Relaxed crystal structures

LiCuGa (P63/mmc), relaxed in r2SCAN:
{"group": "P6_3/mmc", "cell": {"a": 4.253, "c": 5.179}, "sites": [["Li", "2a", 0, 0, 0], ["Cu", "2c", "1/3", "2/3", 0.25], ["Ga", "2d", "1/3", "2/3", 0.75]]}

MgCuAl (Imma), relaxed in r2SCAN:
{"group": "Imma", "cell": {"a": 5.191, "b": 5.127, "c": 7.016}, "sites": [["Mg", "4e", 0, 0.25, 0.6311], ["Cu", "4a", 0, 0, 0], ["Al", "4c", 0.25, 0.25, 0.25]]}

CuGaAl (P4mm), relaxed in r2SCAN:
{"group": "P4mm", "cell": {"a": 2.826, "c": 5.723}, "sites": [["Cu", "1a", 0, 0, 0], ["Al", "1b", 0.5, 0.5, 0.2721], ["Ga", "1b", 0.5, 0.5, 0.7132]]}

CuZnAl (P-3m1), relaxed in r2SCAN:
{"group": "P-3m1", "cell": {"a": 4.266, "c": 5.116}, "sites": [["Zn", "1a", 0, 0, 0], ["Zn", "1b", 0, 0, 0.5], ["Cu", "2d", "1/3", "2/3", 0.1684], ["Al", "2d", "1/3", "2/3", 0.6752]]}

CaCuGa (Pnma), relaxed in r2SCAN:
{"group": "Pnma", "cell": {"a": 7.187, "b": 4.431, "c": 7.282}, "sites": [["Ca", "4c", -0.0102, 0.25, 0.6925], ["Cu", "4c", 0.1885, 0.25, 0.0923], ["Ga", "4c", 0.3237, 0.25, 0.4169]]}

MgCuGe (P4/nmm), relaxed in r2SCAN:
{"group": "P4/nmm", "origin": 2, "cell": {"a": 3.946, "c": 6.286}, "sites": [["Cu", "2a", 0.75, 0.25, 0], ["Ge", "2c", 0.25, 0.25, 0.2431], ["Mg", "2c", 0.25, 0.25, 0.6768]]}

LiCuGa (P63/mmc), relaxed in PBEsol:
{"group": "P6_3/mmc", "cell": {"a": 4.236, "c": 5.138}, "sites": [["Li", "2a", 0, 0, 0], ["Cu", "2c", "1/3", "2/3", 0.25], ["Ga", "2d", "1/3", "2/3", 0.75]]}

MgCuGa (P63/mmc), relaxed in PBEsol:
{"group": "P6_3/mmc", "cell": {"a": 4.242, "c": 5.977}, "sites": [["Mg", "2a", 0, 0, 0], ["Cu", "2c", "1/3", "2/3", 0.25], ["Ga", "2d", "1/3", "2/3", 0.75]]}

MgCuIn (P63/mmc), relaxed in PBEsol:
{"group": "P6_3/mmc", "cell": {"a": 4.52, "c": 6.056}, "sites": [["Mg", "2a", 0, 0, 0], ["Cu", "2c", "1/3", "2/3", 0.25], ["In", "2d", "1/3", "2/3", 0.75]]}

LiCuSn (P63/mmc), relaxed in PBEsol:
{"group": "P6_3/mmc", "cell": {"a": 4.46, "c": 5.706}, "sites": [["Li", "2a", 0, 0, 0], ["Cu", "2c", "1/3", "2/3", 0.25], ["Sn", "2d", "1/3", "2/3", 0.75]]}

MgCuIn (P-62m), relaxed in r2SCAN:
{"group": "P-62m", "cell": {"a": 7.563, "c": 3.288}, "sites": [["Mg", "3g", 0.6184, 0, 0.5], ["In", "3f", 0.2855, 0, 0], ["Cu", "2c", "1/3", "2/3", 0], ["Cu", "1b", 0, 0, 0.5]]}

LiCuAl (P63/mmc), relaxed in PBEsol:
{"group": "P6_3/mmc", "cell": {"a": 4.284, "c": 5.086}, "sites": [["Li", "2a", 0, 0, 0], ["Cu", "2c", "1/3", "2/3", 0.25], ["Al", "2d", "1/3", "2/3", 0.75]]}

MgCuAl (P-62m), relaxed in r2SCAN:
{"group": "P-62m", "cell": {"a": 7.23, "c": 3.096}, "sites": [["Mg", "3g", 0.6152, 0, 0.5], ["Al", "3f", 0.2782, 0, 0], ["Cu", "2c", "1/3", "2/3", 0], ["Cu", "1b", 0, 0, 0.5]]}

LiCuAl (P63/mmc), relaxed in r2SCAN:
{"group": "P6_3/mmc", "cell": {"a": 4.298, "c": 5.102}, "sites": [["Li", "2a", 0, 0, 0], ["Cu", "2c", "1/3", "2/3", 0.25], ["Al", "2d", "1/3", "2/3", 0.75]]}
